Relaxed point defects in Si3N4 (P31c)

Each is one defect in a periodic cell, named by the atoms that it adds and removes. Nearby atoms may have rearranged, and its site needn't be the most stable one. Unless it was free, the lattice is the bulk crystal's, which may come from another functional.

One interstitial N atom (N49Si36, charge -3), loosely relaxed in r2SCAN:
85
Lattice="3.8762 -6.7138 5.6191 -7.7524 0 5.6191 -3.8762 -6.7138 -5.6191" pbc="T T T"
N -4.02 -6.78 -4.15
Si -3.414 -5.112 -3.839
N -2.172 -6.133 -3.06
N -2.661 -8.856 -2.579
N -6.355 -6.715 -2.613
N -2.898 -4.09 -2.394
Si -2.521 -5.597 -1.376
N -1.675 -11.111 -1.273
N -5.004 -9.376 -1.283
N -8.768 -6.426 -1.263
N -5.625 -4.422 -1.264
Si -3.546 -8.415 -1.174
N -3.888 -6.728 -1.16
Si -5.486 -6.159 -1.205
N -1.136 -2.552 -1.221
N -0.901 -6.319 -1.122
Si -7.894 -7.377 -0.059
Si -1.327 -10.013 0.046
Si -6.164 -9.636 -0.03
Si -5.251 -3.303 0.007
Si -2.346 -2.949 -0.035
Si -0.191 -7.248 0.058
N -2.627 -8.848 0.232
N -6.281 -6.794 0.152
N -2.696 -4.628 0.184
N -1.153 -10.856 1.542
N -5.585 -9.044 1.522
N -8.423 -7.444 1.513
N -5.069 -4.12 1.542
N -1.781 -2.361 1.531
Si -2.565 -7.845 1.643
Si -5.552 -7.289 1.643
N -1.014 -7.059 1.592
Si -3.569 -5.037 1.601
Si -1.69 -0.623 1.594
N -3.891 -6.74 1.654
Si -10.208 -7.669 1.752
N -3.884 -11.192 2.496
N -7.831 -4.453 2.503
N 0.009 -4.488 2.498
Si -4.107 -12.88 2.816
Si -2.286 -10.554 2.795
Si -5.227 -10.152 2.81
Si -8.151 -6.195 2.769
Si -0.214 -6.172 2.829
Si -6.249 -3.856 2.818
Si 1.582 -3.798 2.81
Si -1.362 -3.458 2.791
Si -9.162 -3.356 2.865
N -6.496 -11.314 3.039
N -2.686 -8.862 3.031
N 1.436 -6.684 3.032
N -6.346 -6.629 3.003
N -2.637 -4.631 3.013
N -6.549 -2.139 3.044
N -5.046 -9.334 4.344
N -1.049 -6.421 4.345
Si -5.547 -6.128 4.433
Si -2.579 -5.607 4.44
N -5.608 -4.398 4.359
Si -6.421 -12.299 4.483
Si -3.576 -8.418 4.454
N -3.897 -6.718 4.458
Si 2.252 -6.134 4.47
Si -7.409 -1.678 4.507
N -3.831 -2.332 5.114
N -0.043 -8.964 5.334
N -7.739 -8.949 5.361
Si -0.258 -7.285 5.619
Si -5.229 -3.243 5.608
Si -6.17 -9.609 5.656
N -2.645 -8.829 5.843
N 1.353 -6.734 5.809
N -2.637 -4.61 5.843
N -6.516 -11.287 5.86
N -6.294 -6.736 5.859
N -6.459 -2.061 5.864
N -5.496 -8.982 7.137
N -5.011 -4.077 7.148
N -1.047 -7.022 7.159
Si -2.57 -7.85 7.282
Si -5.479 -7.273 7.266
N -3.856 -6.699 7.268
Si -3.548 -5.004 7.266
N -3.865 -6.692 10.034

One interstitial N atom (N49Si36, charge +2, atomic moments summing to 0.7 μB), loosely relaxed in r2SCAN:
85
Lattice="3.8762 -6.7138 5.6191 -7.7524 0 5.6191 -3.8762 -6.7138 -5.6191" pbc="T T T"
N -3.88 -6.715 -3.989
N -2.682 -8.855 -2.615
N -6.329 -6.699 -2.6
N -2.661 -4.571 -2.614
N -1.771 -11.168 -1.301
N -5.033 -9.35 -1.283
N -8.774 -6.412 -1.288
N -1.047 -6.313 -1.303
N -5.558 -4.403 -1.282
N -1.166 -2.619 -1.278
Si -3.578 -8.416 -1.204
N -3.887 -6.719 -1.183
Si -5.522 -6.14 -1.176
Si -2.638 -5.547 -1.198
Si -1.534 -10.122 0.007
Si -6.183 -9.609 -0.008
Si -7.976 -7.273 -0.01
Si -5.226 -3.275 -0.002
Si -2.312 -2.883 0
Si -0.261 -6.656 0.112
N -2.604 -8.814 0.181
N -6.337 -6.737 0.209
N -2.673 -4.579 0.212
N -1.148 -10.794 1.516
N -5.538 -9.034 1.515
N -8.792 -7.008 1.522
N -1.037 -6.984 1.549
N -5.039 -4.094 1.526
N -1.69 -2.322 1.528
Si 0.314 -11.742 1.626
Si -10.317 -7.838 1.621
Si -2.576 -7.838 1.62
Si -5.505 -7.302 1.617
N -3.877 -6.717 1.624
Si -3.574 -5.01 1.64
Si -1.632 -0.592 1.641
N -3.854 -11.2 2.468
N -7.763 -4.45 2.46
N -0.023 -4.498 2.458
Si -4.091 -12.889 2.799
Si -2.296 -10.541 2.82
Si -5.206 -10.177 2.767
Si -7.962 -6.131 2.75
Si -6.182 -3.81 2.792
Si 1.54 -3.83 2.77
Si -9.112 -3.436 2.828
Si -1.367 -3.444 2.801
Si -0.225 -6.159 2.881
N -6.509 -11.318 3.012
N -2.629 -8.843 3.002
N -6.333 -6.685 2.999
N 1.401 -6.731 3.021
N -2.636 -4.61 3.022
N -6.556 -2.132 3.017
N -7.691 -9.061 3.786
N -4.969 -9.36 4.317
N -5.581 -4.398 4.329
Si -6.427 -12.339 4.416
Si -3.515 -8.403 4.428
N -3.882 -6.718 4.439
N -1.039 -6.409 4.369
Si 2.234 -6.187 4.444
Si -5.489 -6.12 4.394
Si -7.439 -1.709 4.445
Si -2.568 -5.586 4.453
N -7.684 -9.239 4.977
N -0.004 -8.955 5.299
N -3.878 -2.244 5.308
Si -5.948 -9.728 5.641
Si -0.227 -7.277 5.635
Si -5.228 -3.275 5.61
N -6.509 -11.326 5.827
N -2.629 -8.827 5.828
N 1.419 -6.751 5.838
N -6.348 -6.714 5.81
N -2.678 -4.581 5.834
N -6.51 -2.12 5.826
N -5.591 -9.029 7.141
N -5.058 -4.119 7.137
N -1.036 -7.02 7.153
N -3.896 -6.723 7.246
Si -3.578 -5.02 7.244
Si -2.562 -7.836 7.254
Si -5.516 -7.292 7.26
N -3.88 -6.72 10.06

One interstitial N atom (N49Si36, charge -2, atomic moments summing to 0.7 μB), loosely relaxed in r2SCAN:
85
Lattice="3.8762 -6.7138 5.6191 -7.7524 0 5.6191 -3.8762 -6.7138 -5.6191" pbc="T T T"
N -4.026 -6.779 -4.116
N -2.669 -8.846 -2.575
N -6.359 -6.716 -2.602
N -2.857 -4.209 -2.422
N -1.682 -11.107 -1.273
N -5.017 -9.367 -1.276
N -8.775 -6.42 -1.259
Si -2.511 -5.624 -1.309
N -5.611 -4.421 -1.268
Si -3.555 -8.422 -1.164
N -3.878 -6.728 -1.177
Si -5.49 -6.156 -1.199
N -1.149 -2.572 -1.233
N -0.909 -6.337 -1.138
Si -7.908 -7.356 -0.054
Si -1.33 -10.006 0.036
Si -6.171 -9.632 -0.018
Si -5.248 -3.301 0.005
Si -2.337 -2.945 -0.016
Si -0.189 -7.252 0.06
N -2.629 -8.847 0.234
N -6.289 -6.782 0.169
N -2.683 -4.627 0.194
N -1.146 -10.849 1.539
N -5.586 -9.04 1.528
N -8.473 -7.419 1.54
N -5.051 -4.109 1.543
N -1.775 -2.358 1.538
Si -2.562 -7.846 1.647
Si -5.536 -7.29 1.647
N -1.015 -7.053 1.586
N -3.885 -6.737 1.649
Si -3.563 -5.036 1.613
Si -1.707 -0.622 1.604
Si 0.419 -11.825 1.706
Si -10.259 -7.699 1.735
N -3.882 -11.194 2.495
N -9.858 -6.051 2.476
N 0.005 -4.482 2.501
N -7.792 -4.449 2.503
Si -4.11 -12.88 2.816
Si -2.289 -10.555 2.795
Si -5.228 -10.155 2.808
Si -8.098 -6.173 2.788
Si -0.217 -6.168 2.829
Si -6.215 -3.839 2.823
Si 1.578 -3.797 2.813
Si -1.363 -3.456 2.802
Si -9.121 -3.371 2.847
N -6.498 -11.319 3.028
N -2.68 -8.864 3.032
N 1.431 -6.686 3.032
N -6.337 -6.635 3.01
N -2.636 -4.627 3.02
N -6.548 -2.133 3.047
N -5.042 -9.336 4.342
N -1.048 -6.421 4.344
Si -5.535 -6.128 4.441
Si -2.576 -5.607 4.445
N -5.597 -4.395 4.364
Si -6.431 -12.301 4.464
Si -3.572 -8.42 4.453
N -3.893 -6.72 4.458
Si 2.244 -6.131 4.467
Si -7.421 -1.681 4.499
N -3.845 -2.313 5.155
N -0.032 -8.973 5.309
N -7.744 -8.944 5.351
Si -6.177 -9.605 5.64
Si -0.256 -7.29 5.613
Si -5.236 -3.245 5.62
N -6.543 -11.28 5.83
N -2.642 -8.832 5.843
N 1.357 -6.738 5.811
N -2.647 -4.605 5.841
N -6.295 -6.738 5.859
N -6.48 -2.065 5.868
N -5.52 -8.996 7.143
N -1.04 -7.031 7.158
N -5.02 -4.077 7.153
Si -2.567 -7.847 7.278
Si -5.484 -7.278 7.27
N -3.861 -6.704 7.269
Si -3.556 -5.007 7.262
N -3.875 -6.697 10.044

One interstitial Si atom (N48Si37, charge +4), loosely relaxed in r2SCAN:
85
Lattice="3.8762 -6.7138 5.6191 -7.7524 0 5.6191 -3.8762 -6.7138 -5.6191" pbc="T T T"
N -3.889 -6.692 -3.98
N -2.618 -8.829 -2.613
N -6.341 -6.705 -2.566
N -2.636 -4.603 -2.568
N -1.644 -11.11 -1.292
N -5.013 -9.333 -1.292
N -5.57 -4.386 -1.287
N -1.12 -2.684 -1.263
Si -3.553 -8.412 -1.18
N -3.886 -6.712 -1.162
N -1.025 -6.399 -1.248
Si -5.499 -6.11 -1.178
N -8.699 -6.208 -1.09
Si -2.575 -5.589 -1.127
Si -7.912 -7.481 -0.076
Si -1.379 -9.977 -0.017
Si -6.112 -9.685 -0.021
Si -0.224 -7.278 0.046
Si -5.194 -3.253 -0.021
Si -2.292 -2.901 0.028
N -2.627 -8.812 0.206
N -6.411 -6.66 0.243
N -2.661 -4.579 0.236
Si -8.553 -5.275 0.63
N -8.795 -6.897 1.448
N -1.145 -10.786 1.515
N -5.586 -9.021 1.507
N -1.029 -7.014 1.545
N -5.041 -4.122 1.494
N -1.646 -2.311 1.531
Si -10.388 -7.854 1.617
Si -2.558 -7.824 1.636
Si -5.493 -7.3 1.639
N -3.888 -6.712 1.637
Si -1.649 -0.588 1.648
Si 0.26 -11.718 1.724
Si -3.553 -5.019 1.653
N -7.844 -4.555 2.178
N -3.865 -11.151 2.475
N 0.013 -4.477 2.505
Si -6.157 -3.817 2.735
Si -4.049 -12.812 2.768
Si -2.292 -10.496 2.801
Si -5.219 -10.127 2.793
Si -0.221 -6.166 2.828
Si 1.585 -3.833 2.793
Si -1.343 -3.454 2.804
Si -9.19 -3.385 2.831
Si -7.946 -6.277 2.916
N -6.517 -11.285 3.019
N -2.66 -8.828 3.02
N -6.336 -6.751 3.036
N 1.422 -6.701 3.043
N -2.635 -4.596 3.037
N -6.586 -2.17 2.991
N -5.699 -4.435 4.293
Si -6.54 -12.281 4.374
N -5 -9.355 4.357
Si -3.53 -8.395 4.445
N -1.024 -6.419 4.357
Si -2.544 -5.608 4.445
Si -7.438 -1.721 4.43
N -3.88 -6.707 4.452
Si -5.506 -6.165 4.457
Si 2.215 -6.127 4.462
N -3.85 -2.371 5.22
N -7.759 -8.97 5.293
N 0.031 -8.94 5.323
Si -6.17 -9.471 5.611
Si -0.219 -7.256 5.64
Si -5.264 -3.34 5.583
N -2.615 -8.828 5.832
N -6.319 -6.787 5.832
N -2.622 -4.622 5.85
N -6.439 -2.065 5.786
N -6.325 -11.315 5.919
N 1.419 -6.712 5.86
N -5.041 -4.113 7.114
N -5.564 -9.008 7.164
Si -2.565 -7.832 7.245
N -1.028 -7.022 7.213
Si -3.565 -5.018 7.232
Si -5.499 -7.263 7.285
N -3.87 -6.71 7.277
N -3.885 -6.725 10.081

One interstitial Si atom (N48Si37, charge +3, atomic moments summing to 0.6 μB), loosely relaxed in r2SCAN:
85
Lattice="3.8762 -6.7138 5.6191 -7.7524 0 5.6191 -3.8762 -6.7138 -5.6191" pbc="T T T"
N -3.882 -6.69 -3.985
N -2.612 -8.82 -2.618
N -6.334 -6.702 -2.587
N -2.645 -4.595 -2.561
N -1.671 -11.11 -1.29
N -5.014 -9.338 -1.289
N -5.555 -4.399 -1.292
Si -3.551 -8.414 -1.184
N -3.881 -6.718 -1.169
N -8.763 -6.368 -1.238
N -1.035 -6.415 -1.248
Si -5.498 -6.127 -1.188
N -1.133 -2.655 -1.243
Si -2.579 -5.592 -1.13
Si -7.932 -7.421 -0.093
Si -1.386 -9.984 -0.015
Si -6.127 -9.667 -0.012
Si -0.228 -7.286 0.039
Si -5.21 -3.267 -0.019
Si -2.305 -2.897 0.034
N -2.632 -8.816 0.208
N -6.371 -6.712 0.214
N -2.668 -4.581 0.238
Si -8.404 -5.063 0.631
N -8.775 -6.844 1.429
N -1.145 -10.798 1.51
N -5.574 -9.031 1.515
N -1.031 -7.02 1.542
N -5.058 -4.12 1.509
N -1.664 -2.311 1.537
Si -10.355 -7.824 1.614
Si -2.562 -7.831 1.64
Si -5.498 -7.308 1.632
N -3.888 -6.716 1.64
Si -1.642 -0.585 1.639
Si 0.283 -11.717 1.702
Si -3.566 -5.019 1.655
N -7.831 -4.522 2.344
N -3.873 -11.178 2.496
N 0.008 -4.472 2.495
Si -4.073 -12.858 2.768
Si -2.297 -10.522 2.802
Si -5.223 -10.141 2.798
Si -0.221 -6.161 2.816
Si -6.161 -3.81 2.777
Si 1.58 -3.825 2.792
Si -1.35 -3.451 2.806
Si -7.951 -6.253 2.912
Si -9.187 -3.383 2.864
N -6.522 -11.291 3.03
N -2.664 -8.845 3.019
N -6.334 -6.735 3.03
N 1.421 -6.699 3.031
N -2.64 -4.596 3.036
N -6.575 -2.153 3.007
N -5.027 -9.326 4.339
N -1.024 -6.416 4.343
N -5.665 -4.427 4.32
Si -6.489 -12.322 4.377
Si -3.542 -8.403 4.44
Si -2.546 -5.604 4.447
Si -7.436 -1.706 4.445
N -3.876 -6.71 4.452
Si -5.504 -6.162 4.457
Si 2.218 -6.128 4.453
N -7.766 -8.977 5.298
N 0.015 -8.95 5.314
N -3.855 -2.339 5.262
Si -6.179 -9.495 5.604
Si -0.219 -7.263 5.619
Si -5.249 -3.322 5.603
N -2.634 -8.845 5.832
N -6.323 -6.787 5.83
N 1.42 -6.726 5.845
N -2.632 -4.615 5.848
N -6.451 -2.071 5.806
N -6.323 -11.317 5.907
N -5.039 -4.115 7.128
N -5.564 -9.024 7.166
Si -2.561 -7.839 7.242
N -1.029 -7.03 7.166
Si -3.562 -5.02 7.243
Si -5.498 -7.274 7.277
N -3.87 -6.716 7.273
N -3.891 -6.715 10.083

N in place of one Si atom (N49Si35, charge +1), loosely relaxed in r2SCAN:
84
Lattice="3.8762 -6.7138 5.6191 -7.7524 0 5.6191 -3.8762 -6.7138 -5.6191" pbc="T T T"
N -3.896 -6.682 -3.979
N -2.637 -8.809 -2.598
N -6.329 -6.699 -2.599
N -2.67 -4.597 -2.611
N -5.518 -4.411 -1.353
N -5.008 -9.347 -1.255
N -8.768 -6.412 -1.285
N -1.036 -6.42 -1.288
N -1.171 -2.612 -1.277
Si -3.518 -8.457 -1.175
Si -5.492 -6.157 -1.184
Si -2.571 -5.599 -1.188
N -1.663 -10.958 -1.11
N -3.854 -6.761 -1.141
N -1.342 -9.899 0.045
Si -6.182 -9.615 0.002
Si -7.963 -7.267 -0.008
Si -0.286 -7.277 0.009
Si -5.224 -3.286 -0.025
Si -2.307 -2.896 0
N -2.468 -8.935 0.215
N -6.316 -6.736 0.206
N -2.668 -4.588 0.2
N -1.159 -10.661 1.391
N -5.553 -9.037 1.525
N -8.78 -7.005 1.516
N -5.044 -4.123 1.516
N -1.689 -2.319 1.535
Si 0.315 -11.699 1.585
Si -10.314 -7.806 1.626
Si -5.492 -7.305 1.626
N -0.996 -7.017 1.57
N -3.838 -6.758 1.615
Si -3.555 -5.03 1.624
Si -1.636 -0.59 1.645
Si -2.503 -7.853 1.687
N -3.888 -11.196 2.485
N -7.77 -4.473 2.504
N 0.03 -4.436 2.548
Si -4.099 -12.89 2.802
Si -2.335 -10.52 2.763
Si -5.244 -10.159 2.806
Si -7.971 -6.164 2.794
Si -0.202 -6.115 2.843
Si -6.188 -3.833 2.812
Si -9.123 -3.443 2.819
Si -1.352 -3.435 2.82
Si 1.607 -3.767 2.856
N -6.51 -11.325 3.019
N -2.691 -8.857 3.042
N -6.325 -6.692 3.002
N -2.621 -4.615 3.013
N -6.55 -2.14 3.027
N 1.48 -6.557 3.057
N -5.098 -9.318 4.343
N -1.028 -6.407 4.348
Si -6.414 -12.311 4.439
N -3.891 -6.721 4.449
Si -5.525 -6.154 4.442
Si -2.568 -5.6 4.449
N -5.589 -4.415 4.364
Si -7.448 -1.696 4.449
Si -3.598 -8.424 4.466
Si 2.278 -6.062 4.541
N 0 -8.952 5.306
N -3.876 -2.245 5.311
N -7.921 -9.049 5.365
Si -6.223 -9.62 5.634
Si -0.225 -7.266 5.622
Si -5.237 -3.273 5.635
N -6.514 -11.3 5.822
N -2.646 -8.856 5.829
N -6.363 -6.854 5.798
N -2.679 -4.588 5.831
N -6.516 -2.104 5.838
N 1.413 -6.719 5.856
N -1.036 -7.031 7.148
N -5.633 -9.023 7.176
N -5.029 -4.088 7.185
Si -2.564 -7.854 7.254
Si -5.518 -7.288 7.282
N -3.886 -6.729 7.25
Si -3.564 -5.027 7.256
N -3.869 -6.693 10.089

N in place of one Si atom (N49Si35, charge -1), loosely relaxed in r2SCAN:
84
Lattice="3.8762 -6.7138 5.6191 -7.7524 0 5.6191 -3.8762 -6.7138 -5.6191" pbc="T T T"
N -3.896 -6.679 -3.976
N -2.633 -8.869 -2.609
N -6.33 -6.695 -2.602
N -2.652 -4.62 -2.612
N -8.793 -6.382 -1.274
N -1.029 -6.394 -1.264
N -5.535 -4.409 -1.297
N -1.151 -2.668 -1.279
N -4.97 -9.373 -1.247
Si -5.487 -6.161 -1.18
Si -2.577 -5.605 -1.181
Si -3.452 -8.496 -1.141
N -3.852 -6.779 -1.134
Si -6.171 -9.613 -0.009
N -0.121 -8.915 -0.04
Si -7.977 -7.249 -0.015
Si -5.227 -3.272 -0.008
Si -2.302 -2.896 0
Si -0.282 -7.206 0.075
N -6.328 -6.723 0.213
N -2.688 -4.582 0.203
N -1.305 -9.721 0.257
N -2.466 -8.809 0.307
N -5.565 -9.027 1.526
N -8.779 -7.028 1.528
N -5.039 -4.1 1.519
N -1.672 -2.321 1.534
Si 0.262 -11.662 1.596
N -1.094 -10.51 1.587
Si -10.323 -7.832 1.637
Si -5.518 -7.293 1.638
N -1.085 -6.912 1.579
Si -3.56 -5.007 1.642
Si -1.636 -0.577 1.62
Si -2.55 -7.789 1.715
N -3.894 -6.707 1.66
N -3.862 -11.164 2.515
N -7.76 -4.499 2.482
N 0.027 -4.49 2.482
Si -4.104 -12.858 2.818
Si -2.306 -10.469 2.822
Si -5.244 -10.157 2.809
Si -7.982 -6.179 2.812
Si -0.202 -6.16 2.85
Si 1.64 -3.869 2.786
Si -6.194 -3.836 2.782
Si -9.113 -3.469 2.797
Si -1.305 -3.455 2.812
N -6.485 -11.343 2.985
N 1.339 -6.902 3.032
N -6.34 -6.704 3.027
N -2.629 -4.585 3.028
N -6.539 -2.156 3.012
N -2.719 -8.811 3.08
N 2.396 -4.608 4.02
N -5.119 -9.305 4.343
N -5.576 -4.398 4.31
Si -6.498 -12.31 4.428
N -1.04 -6.399 4.364
Si 2.257 -6.178 4.364
Si -7.432 -1.741 4.443
Si -3.624 -8.404 4.492
N -3.902 -6.698 4.472
Si -5.532 -6.128 4.456
Si -2.568 -5.584 4.457
N -0.002 -8.949 5.322
N -3.853 -2.216 5.252
Si -6.261 -9.613 5.637
Si -0.211 -7.252 5.624
Si -5.209 -3.25 5.566
N -6.574 -11.292 5.811
N -2.648 -8.837 5.84
N -6.359 -6.764 5.829
N 1.431 -6.737 5.816
N -2.675 -4.579 5.835
N -6.494 -2.111 5.824
N -5.035 -4.074 7.047
N -5.522 -9.074 7.125
N -1.031 -7.013 7.157
Si -2.571 -7.831 7.264
Si -5.534 -7.345 7.26
N -3.907 -6.724 7.264
Si -3.609 -5.007 7.261
N -3.866 -6.79 10.067

N in place of one Si atom (N49Si35, charge -3), loosely relaxed in r2SCAN:
84
Lattice="3.8762 -6.7138 5.6191 -7.7524 0 5.6191 -3.8762 -6.7138 -5.6191" pbc="T T T"
N -3.881 -6.726 -3.976
N -2.697 -8.867 -2.592
N -6.335 -6.718 -2.579
N -2.621 -4.646 -2.543
N -8.794 -6.425 -1.282
N -1.168 -2.634 -1.262
N -1.733 -11.113 -1.245
N -5.02 -9.373 -1.236
N -3.878 -6.749 -1.198
N -5.544 -4.44 -1.241
Si -3.565 -8.43 -1.119
Si -5.492 -6.153 -1.147
Si -2.49 -5.703 -1.034
Si -0.231 -7.314 -0.079
Si -1.331 -9.974 0.043
Si -6.195 -9.619 0.03
Si -7.987 -7.292 -0.012
Si -5.26 -3.242 -0.015
Si -2.328 -2.914 0.014
N -6.363 -6.783 0.191
N -2.562 -8.753 0.252
N -2.653 -4.579 0.262
N -1.906 -7.416 0.483
N -5.609 -9.039 1.548
N -0.861 -7.195 1.548
N -8.796 -7.02 1.512
N -1.696 -2.317 1.547
N -1.147 -10.826 1.555
Si -5.475 -7.277 1.637
N -5.013 -3.951 1.556
Si 0.319 -11.733 1.688
Si -10.32 -7.844 1.656
N -4.028 -6.585 1.691
Si -3.619 -5.032 1.666
Si -1.635 -0.583 1.654
N -7.742 -4.426 2.408
N -3.86 -11.194 2.504
N -0.029 -4.5 2.502
Si -7.944 -6.116 2.745
Si -4.086 -12.866 2.816
Si -5.196 -10.139 2.819
Si -0.29 -6.217 2.805
Si -6.18 -3.783 2.792
Si 1.536 -3.844 2.826
Si -9.129 -3.465 2.822
Si -1.368 -3.457 2.828
Si -2.289 -10.454 2.855
N -6.5 -11.32 3.036
N -6.371 -6.724 3.01
N 1.402 -6.683 3.022
N -2.656 -4.572 3.056
N -6.552 -2.104 3.066
N -2.571 -8.883 3.171
N -8.65 -6.284 4.266
N -5.603 -4.411 4.332
N -5.029 -9.343 4.357
Si -3.516 -8.423 4.41
N -1.027 -6.369 4.385
Si -5.509 -6.167 4.404
Si -2.587 -5.605 4.441
Si -6.44 -12.308 4.464
N -3.882 -6.716 4.487
Si 2.216 -6.132 4.455
Si -7.463 -1.7 4.468
N -7.719 -9.013 5.228
N -0.004 -8.937 5.294
N -3.9 -2.269 5.299
Si -6.169 -9.624 5.615
Si -0.237 -7.263 5.629
Si -5.253 -3.3 5.617
N -6.303 -6.783 5.786
N 1.415 -6.742 5.849
N -2.697 -4.592 5.846
N -6.525 -2.125 5.848
N -6.522 -11.322 5.866
N -2.661 -8.809 5.887
N -5.603 -9.04 7.171
Si -5.542 -7.3 7.241
N -1.032 -7.018 7.17
N -5.055 -4.099 7.168
Si -2.575 -7.827 7.282
N -3.9 -6.711 7.302
Si -3.572 -5.017 7.276
N -3.898 -6.709 10.091

N in place of one Si atom (N49Si35, charge -5), loosely relaxed in r2SCAN:
84
Lattice="3.8762 -6.7138 5.6191 -7.7524 0 5.6191 -3.8762 -6.7138 -5.6191" pbc="T T T"
N -3.914 -6.748 -3.98
N -2.646 -8.813 -2.551
N -6.408 -6.708 -2.569
N -2.634 -4.646 -2.588
N -1.602 -11.223 -1.287
N -5.06 -9.353 -1.295
N -3.947 -6.697 -1.193
N -8.816 -6.449 -1.241
N -1.053 -6.382 -1.243
Si -5.56 -6.125 -1.165
Si -2.613 -5.614 -1.161
N -5.717 -4.403 -1.169
N -1.183 -2.682 -1.246
Si -3.553 -8.452 -1.121
Si -6.174 -9.626 -0.009
Si -7.99 -7.288 0.018
Si -0.278 -7.298 0.017
Si -5.286 -3.291 0.043
Si -2.348 -2.906 0.032
N -2.713 -8.725 0.232
N -6.353 -6.749 0.243
N -2.743 -4.592 0.233
N -5.588 -9.034 1.53
N -8.815 -7.024 1.529
Si -2.569 -7.894 1.612
N -1.014 -7.113 1.564
N -5.07 -4.085 1.585
N -1.752 -2.313 1.552
Si 0.2 -11.714 1.653
Si -10.358 -7.859 1.68
Si -5.509 -7.305 1.66
N -3.9 -6.702 1.71
Si -3.602 -5.023 1.686
Si -1.681 -0.567 1.653
N -1.192 -10.918 1.75
N -0.16 -4.546 2.322
N -7.774 -4.51 2.524
N -3.953 -11.155 2.552
Si -4.171 -12.831 2.833
Si -2.342 -10.534 2.813
Si -7.998 -6.233 2.844
Si -0.216 -6.121 2.778
Si -9.145 -3.487 2.822
Si -1.325 -3.504 2.791
Si -5.373 -10.128 2.877
Si -6.212 -3.859 2.863
N -6.439 -11.509 2.998
N -6.31 -6.635 3.04
N -2.694 -8.836 3.068
N 1.356 -6.822 3.073
N -2.741 -4.564 3.083
N -6.586 -2.165 3.051
Si -9.086 -10.018 3.274
N -7.658 -9.109 3.592
N -1.059 -6.424 4.342
N -5.006 -9.392 4.41
Si 2.208 -6.1 4.429
Si -2.577 -5.605 4.445
N -5.595 -4.395 4.414
Si -6.5 -12.362 4.495
Si -3.582 -8.436 4.468
N -3.905 -6.727 4.501
Si -5.533 -6.137 4.509
Si -7.472 -1.744 4.491
N -7.602 -8.835 5.065
N -0.053 -8.976 5.33
N -3.88 -2.249 5.295
Si -6.231 -9.65 5.626
Si -0.25 -7.27 5.615
Si -5.226 -3.273 5.707
N 1.384 -6.773 5.833
N -2.654 -4.611 5.841
N -6.549 -11.331 5.864
N -2.665 -8.826 5.878
N -6.364 -6.667 5.903
N -6.514 -2.129 5.857
N -5.625 -9.061 7.168
N -1.063 -7.037 7.167
N -4.888 -3.982 7.229
Si -2.594 -7.847 7.292
Si -5.575 -7.309 7.296
N -3.925 -6.748 7.277
Si -3.56 -5.052 7.263
N -3.912 -6.791 10.094

N in place of one Si atom (N49Si35, charge -7), loosely relaxed in r2SCAN:
84
Lattice="3.8762 -6.7138 5.6191 -7.7524 0 5.6191 -3.8762 -6.7138 -5.6191" pbc="T T T"
N -3.863 -6.504 -3.75
N -2.759 -8.76 -2.715
N -6.251 -6.738 -2.706
N -2.601 -4.53 -2.468
N -1.867 -11.007 -1.291
N -8.647 -6.415 -1.314
Si -5.488 -6.198 -1.255
N -5.552 -4.461 -1.252
N -5.011 -9.389 -1.226
Si -3.551 -8.409 -1.223
N -3.867 -6.736 -1.158
N -1.202 -2.61 -1.203
Si -2.494 -5.688 -1.047
Si -0.233 -7.303 -0.104
Si -1.36 -9.942 -0.004
Si -7.94 -7.323 -0.036
Si -5.281 -3.264 -0.004
Si -2.364 -2.935 0.03
Si -6.168 -9.651 0.057
N -6.297 -6.846 0.146
N -2.57 -8.715 0.192
N -2.691 -4.604 0.277
N -1.913 -7.395 0.437
Si -10.409 -7.671 1.275
Si -1.374 -0.667 1.345
N -1.135 -10.711 1.541
N -0.883 -7.179 1.514
N -8.703 -7.048 1.496
N -5.586 -9.079 1.581
Si -5.455 -7.311 1.617
N -5.025 -3.967 1.566
N -1.893 -2.37 1.607
N -4.02 -6.603 1.735
Si -3.639 -5.047 1.688
Si 0.335 -11.605 1.764
N -3.827 -11.194 2.466
N -0.076 -4.475 2.472
N -7.712 -4.408 2.456
Si -7.93 -6.12 2.716
Si 1.486 -3.717 2.717
Si -3.993 -12.898 2.774
Si -2.286 -10.448 2.845
Si -0.333 -6.183 2.77
Si -1.421 -3.445 2.834
Si -5.207 -10.222 2.86
N 1.325 -6.651 2.948
Si -6.17 -3.703 2.852
Si -9.071 -3.397 2.894
N -6.36 -6.75 2.99
N -6.443 -11.397 3.119
N -2.669 -4.609 3.086
N -2.565 -8.886 3.2
N -6.558 -2.069 3.157
N -8.643 -6.264 4.243
N -5.502 -4.466 4.295
N -5.018 -9.366 4.377
Si -3.512 -8.454 4.442
N -1.047 -6.389 4.364
Si -5.486 -6.193 4.368
Si 2.119 -6.025 4.366
N -3.873 -6.755 4.496
Si -2.594 -5.627 4.473
Si -6.428 -12.632 4.742
Si -7.652 -1.483 4.993
N -7.713 -9.004 5.211
N -0.041 -8.951 5.288
N -3.87 -2.322 5.314
Si -6.167 -9.653 5.627
Si -0.237 -7.264 5.626
Si -5.199 -3.402 5.639
N -6.3 -6.786 5.752
N 1.362 -6.666 5.775
N -6.495 -11.308 5.931
N -2.678 -8.838 5.921
N -2.671 -4.628 5.888
N -6.547 -2.51 5.947
N -5.599 -9.022 7.182
Si -5.539 -7.282 7.229
N -1.036 -7.027 7.158
N -3.892 -6.744 7.247
N -4.993 -4.168 7.213
Si -2.577 -7.868 7.361
Si -3.517 -5.066 7.387
N -4.074 -6.557 9.866
